Relaxed structures: CdGaSbS

In CdGaSbS, a fraction x of the Ga atoms was replaced by In. Every composition used one cell of 12 atoms with 3 of these sites, and the atoms and the lattice relaxed.

CdGaSbS (R3m), relaxed in optPBE-vdW (VASP):
{"group": "R3m", "cell": {"a": 4.323, "c": 21.064}, "sites": [["Cd", "3a", 0, 0, 0.9997], ["Ga", "3a", 0, 0, 0.489], ["S", "3a", 0, 0, 0.3765], ["Sb", "3a", 0, 0, 0.8656]]}

CdGaSbS (started in R3m), relaxed in HISS+SOC (our DFT code):
{"group": "Cm", "cell": {"a": 7.338, "b": 4.237, "c": 7.303, "beta": 109.58}, "sites": [["Cd", "2a", 0.0001, 0, 0.0001], ["Ga", "2a", 0.489, 0, 0.467], ["S", "2a", 0.3765, 0, 0.1294], ["Sb", "2a", 0.3653, 0.5, 0.5959]]}

Cd3InGa2Sb3S3 (Cm), relaxed in PBEsol (our DFT code):
{"group": "Cm", "cell": {"a": 7.427, "b": 12.879, "c": 7.355, "beta": 109.61}, "sites": [["Cd", "2a", 0.3312, 0, 0.9966], ["Cd", "4b", 0.3324, 0.331, 0.9978], ["Ga", "4b", 0.346, 0.1661, 0.5357], ["In", "2a", 0.3431, 0.5, 0.5282], ["S", "2a", 0.4609, 0.5, 0.8922], ["S", "4b", 0.4583, 0.1654, 0.8728], ["Sb", "2a", 0.4495, 0, 0.3965], ["Sb", "4b", 0.4749, 0.3243, 0.3984]]}

Cd3InGa2Sb3S3 (Cm), relaxed in optPBE-vdW (VASP):
{"group": "Cm", "cell": {"a": 7.59, "b": 13.165, "c": 7.513, "beta": 109.61}, "sites": [["Cd", "2a", 0.335, 0, 0.0012], ["Cd", "4b", 0.3335, 0.331, 0.0002], ["Ga", "4b", 0.3209, 0.1661, 0.4652], ["In", "2a", 0.3238, 0.5, 0.4727], ["S", "2a", 0.2066, 0.5, 0.1101], ["S", "4b", 0.2093, 0.1654, 0.1298], ["Sb", "2a", 0.2165, 0, 0.6022], ["Sb", "4b", 0.1915, 0.3244, 0.6004]]}

Cd3InGa2Sb3S3 (Cm), relaxed in HISS+SOC (our DFT code):
{"group": "Cm", "cell": {"a": 7.441, "b": 12.894, "c": 7.364, "beta": 109.66}, "sites": [["Cd", "2a", 0.3316, 0, 0.9981], ["Cd", "4b", 0.3332, 0.331, 0.9991], ["Ga", "4b", 0.3453, 0.1662, 0.5346], ["In", "2a", 0.3426, 0.5, 0.5274], ["S", "2a", 0.4603, 0.5, 0.8893], ["S", "4b", 0.4575, 0.1655, 0.87], ["Sb", "2a", 0.4507, 0, 0.399], ["Sb", "4b", 0.4752, 0.3246, 0.4007]]}

Cd3InGa2Sb3S3 (Cm), relaxed in HSE06 (VASP):
{"group": "Cm", "cell": {"a": 7.494, "b": 12.982, "c": 7.411, "beta": 109.68}, "sites": [["Cd", "2a", 0.335, 0, 0.0014], ["Cd", "4b", 0.3333, 0.331, 0.0004], ["Ga", "4b", 0.3214, 0.1662, 0.4654], ["In", "2a", 0.3242, 0.5, 0.4727], ["S", "2a", 0.2064, 0.5, 0.1109], ["S", "4b", 0.2092, 0.1655, 0.1301], ["Sb", "2a", 0.216, 0, 0.6012], ["Sb", "4b", 0.1916, 0.3246, 0.5996]]}

Cd3In2GaSb3S3 (Cm), relaxed in PBEsol (our DFT code):
{"group": "Cm", "cell": {"a": 7.528, "b": 13.057, "c": 7.43, "beta": 109.67}, "sites": [["Cd", "2a", 0.4993, 0.5, 0.9974], ["Cd", "4b", 0.4978, 0.1643, 0.9958], ["Ga", "2a", 0.0133, 0.5, 0.5372], ["In", "4b", 0.0108, 0.1674, 0.5311], ["S", "2a", 0.1256, 0.5, 0.8714], ["S", "4b", 0.1288, 0.168, 0.8919], ["Sb", "2a", 0.1476, 0, 0.3947], ["Sb", "4b", 0.1234, 0.3421, 0.3922]]}

Cd3In2GaSb3S3 (Cm), relaxed in optPBE-vdW (VASP):
{"group": "Cm", "cell": {"a": 7.698, "b": 13.353, "c": 7.588, "beta": 109.69}, "sites": [["Cd", "2a", 0.0002, 0, 0.9994], ["Cd", "4b", 0.4983, 0.1643, 0.9978], ["Ga", "2a", 0.013, 0.5, 0.5361], ["In", "4b", 0.0105, 0.1674, 0.5301], ["S", "2a", 0.1247, 0.5, 0.8687], ["S", "4b", 0.128, 0.1681, 0.8896], ["Sb", "2a", 0.1479, 0, 0.3962], ["Sb", "4b", 0.1241, 0.342, 0.3937]]}

Cd3In2GaSb3S3 (Cm), relaxed in HSE06 (VASP):
{"group": "Cm", "cell": {"a": 7.599, "b": 13.164, "c": 7.485, "beta": 109.76}, "sites": [["Cd", "2a", 0.4993, 0.5, 0.0007], ["Cd", "4b", 0.0016, 0.3356, 0.002], ["Ga", "2a", 0.4874, 0, 0.4641], ["In", "4b", 0.4899, 0.3327, 0.4703], ["S", "2a", 0.3752, 0, 0.1315], ["S", "4b", 0.372, 0.332, 0.1114], ["Sb", "2a", 0.3522, 0.5, 0.603], ["Sb", "4b", 0.3756, 0.1582, 0.6052]]}

CdInSbS (Cm), relaxed in r2SCAN (our DFT code):
{"group": "Cm", "cell": {"a": 7.696, "b": 4.442, "c": 7.576, "beta": 109.8}, "sites": [["Cd", "2a", 0.001, 0, 0.0033], ["In", "2a", 0.4892, 0, 0.4673], ["S", "2a", 0.3704, 0, 0.1114], ["Sb", "2a", 0.3702, 0.5, 0.6105]]}

CdInSbS (Cm), relaxed in PBEsol (our DFT code):
{"group": "Cm", "cell": {"a": 7.631, "b": 4.406, "c": 7.523, "beta": 109.76}, "sites": [["Cd", "2a", 0.0015, 0, 0.0043], ["In", "2a", 0.4887, 0, 0.4663], ["S", "2a", 0.3699, 0, 0.1095], ["Sb", "2a", 0.3707, 0.5, 0.6122]]}

CdInSbS (Cm), relaxed in optPBE-vdW (VASP):
{"group": "Cm", "cell": {"a": 7.808, "b": 4.506, "c": 7.683, "beta": 109.81}, "sites": [["Cd", "2a", 0.4991, 0.5, 0.9976], ["In", "2a", 0.0108, 0.5, 0.5324], ["S", "2a", 0.1294, 0.5, 0.8881], ["Sb", "2a", 0.1299, 0, 0.3894]]}

CdInSbS (Cm), relaxed in HISS+SOC (our DFT code):
{"group": "Cm", "cell": {"a": 7.651, "b": 4.417, "c": 7.523, "beta": 109.84}, "sites": [["Cd", "2a", 0.0006, 0, 0.0022], ["In", "2a", 0.4896, 0, 0.4684], ["S", "2a", 0.3708, 0, 0.1129], ["Sb", "2a", 0.3698, 0.5, 0.6089]]}

CdInSbS (Cm), relaxed in HSE06 (VASP):
{"group": "Cm", "cell": {"a": 7.704, "b": 4.448, "c": 7.567, "beta": 109.86}, "sites": [["Cd", "2a", 0.0005, 0, 0.0017], ["In", "2a", 0.4896, 0, 0.4687], ["S", "2a", 0.3709, 0, 0.1129], ["Sb", "2a", 0.3698, 0.5, 0.6091]]}
